Relaxed surfaces of HfZrNbAl (Amm2)

Miller indices refer to the conventional cell with roughly a = 4.9 Å, b = 6.4 Å, c = 10.0 Å. A slab's termination, or an adsorbate's site, needn't be the most stable one. Unless it was free, the lattice is the bulk crystal's, which may come from another functional.

A (011) slab (6 Al, 6 Hf, 6 Nb and 6 Zr atoms), relaxed in r2SCAN with the first 8 atoms held:
24
Lattice="4.919 0 0 0 5.9148 0 0 0 29.6492" pbc="T T F"
Zr 2.46 4.237 12.875
Al 2.46 1.355 13.006
Hf 0 0.033 13.977
Nb 0 3.017 14.072
Nb 2.46 5.363 15.575
Zr 2.46 2.439 15.68
Al 0 1.11 16.64
Hf 0 4.155 16.775
Zr 2.46 1.737 7.498
Al 2.46 4.727 7.757
Hf 0 3.481 8.573
Nb 0 0.629 8.758
Nb 2.46 2.872 10.135
Zr 2.46 0.016 10.302
Al 0 4.548 11.244
Hf 0 1.682 11.428
Zr 2.46 0.809 18.214
Al 2.46 3.85 18.408
Hf 0 2.469 19.339
Nb 0 5.503 19.472
Nb 2.46 1.833 20.87
Zr 2.46 4.881 21.119
Al 0 3.635 21.893
Hf 0 0.751 22.062

A (001) slab (6 Al, 6 Hf, 6 Nb and 6 Zr atoms), relaxed in r2SCAN with the first 8 atoms held:
24
Lattice="4.919 0 0 0 6.3839 0 0 0 28.1843" pbc="T T F"
Al 0 3.192 12.48
Nb 0 0 12.699
Zr 2.46 1.666 13.08
Zr 2.46 4.718 13.08
Hf 0 1.662 15.115
Hf 0 4.722 15.115
Nb 2.46 0 15.485
Al 2.46 3.192 15.705
Al 0 0 7.56
Zr 2.46 1.56 8.049
Nb 0 3.192 7.956
Zr 2.46 4.824 8.049
Hf 0 1.529 10.175
Hf 0 4.855 10.175
Nb 2.46 3.192 10.489
Al 2.46 0 10.668
Al 0 0 17.492
Nb 0 3.192 17.682
Zr 2.46 1.516 18.032
Zr 2.46 4.868 18.032
Hf 0 1.539 20.099
Hf 0 4.845 20.099
Nb 2.46 3.192 20.254
Al 2.46 0 20.712

A (100) slab (6 Al, 6 Hf, 6 Nb and 6 Zr atoms), relaxed in r2SCAN with the first 8 atoms held:
24
Lattice="5.9148 0 0 -2.4698 5.3745 0 0 0 27.2975" pbc="T T F"
Hf 1.685 0.738 12.419
Al 4.555 0.872 12.419
Nb 0.547 3.441 12.419
Hf 3.478 3.536 12.419
Zr -0.031 1.832 14.879
Nb 2.893 1.937 14.879
Al -1.115 4.506 14.879
Zr 1.767 4.638 14.879
Hf 1.68 0.786 7.543
Al 4.578 0.857 7.453
Hf 3.433 3.52 7.543
Nb 0.424 3.519 7.673
Zr -0.045 1.847 9.939
Al -1.129 4.515 9.943
Zr 1.748 4.644 9.939
Nb 2.868 1.953 9.962
Hf 1.715 0.731 17.348
Hf 3.497 3.511 17.348
Al 4.583 0.854 17.367
Nb 0.59 3.413 17.359
Nb 2.995 1.872 19.617
Zr 0.015 1.839 19.781
Al -1.126 4.513 19.768
Zr 1.78 4.592 19.781

A (122) slab (10 Al, 10 Hf, 10 Nb and 10 Zr atoms), relaxed in r2SCAN with the first 8 atoms held:
40
Lattice="5.9148 0 0 2.4698 11.2104 0 0 0 24.7814" pbc="T T F"
Hf 5.881 3.435 12.237
Al 7.275 9.052 12.217
Nb 2.898 3.39 12.32
Hf 4.23 8.987 12.334
Zr 1.678 6.122 12.449
Nb 0.552 0.51 12.461
Zr 3.476 0.46 12.553
Al 4.56 6.059 12.565
Hf 4.243 0.337 7.64
Al 1.368 0.527 7.565
Hf 2.575 5.943 7.582
Zr 4.19 8.768 7.714
Zr 5.81 3.083 7.817
Nb 5.428 6.03 7.802
Al 7.135 8.562 7.901
Nb 2.995 2.975 7.964
Al 1.327 4.76 9.827
Hf 2.411 10.34 9.858
Nb 5.337 10.324 9.859
Hf 4.223 4.677 10.014
Nb 3.06 7.407 10.037
Zr 1.627 1.854 10.118
Al 4.522 1.744 10.169
Zr 5.939 7.362 10.21
Hf 1.806 2.047 14.642
Al 4.844 2.169 14.616
Hf 5.886 7.741 14.582
Nb 2.859 7.723 14.743
Zr 7.58 10.432 14.765
Zr 3.507 4.762 14.937
Nb 6.48 4.773 14.928
Al 4.565 10.336 14.957
Nb 0.437 0.932 16.823
Hf 3.506 0.838 16.91
Al 4.704 6.563 16.891
Hf 1.717 6.36 17.004
Nb 6.418 9.09 16.986
Al 2.057 3.363 17.195
Zr 5.098 3.563 17.203
Zr 3.349 9.167 17.27

A (104) slab (10 Al, 10 Hf, 10 Nb and 10 Zr atoms), relaxed in r2SCAN with the first 16 atoms held:
40
Lattice="6.3839 0 0 -3.1919 11.0265 0 0 0 24.7321" pbc="T T F"
Al 0 0.729 10.372
Hf -1.662 6.177 10.502
Hf 1.662 6.177 10.502
Nb 3.192 0.63 10.568
Nb 0 8.204 11.943
Zr 1.526 2.653 12.019
Zr 4.858 2.653 12.019
Al 3.192 8.105 12.139
Al 0 5.118 12.594
Hf -1.662 10.566 12.724
Hf 1.662 10.566 12.724
Nb 3.192 5.019 12.789
Nb 3.192 1.567 14.164
Zr -1.526 7.042 14.24
Zr 1.526 7.042 14.24
Al 0 1.467 14.36
Zr 1.665 4.971 7.664
Zr 4.719 4.971 7.664
Al 0 10.476 7.719
Nb 3.192 10.408 7.759
Al 3.192 7.419 8.12
Hf 1.594 1.764 8.297
Hf 4.79 1.764 8.297
Nb 0 7.274 8.38
Nb 0 3.87 9.676
Zr -1.661 9.288 9.781
Zr 1.661 9.288 9.781
Al 3.192 3.699 9.862
Hf 1.527 3.94 14.948
Hf 4.857 3.94 14.948
Al 0 9.544 14.877
Nb 3.192 9.378 15.035
Nb 3.192 5.899 16.391
Zr 1.596 0.428 16.497
Zr 4.788 0.428 16.497
Al 0 5.794 16.645
Nb 0 2.834 16.974
Al 3.192 2.807 16.997
Hf -1.546 8.229 17.042
Hf 1.546 8.229 17.042
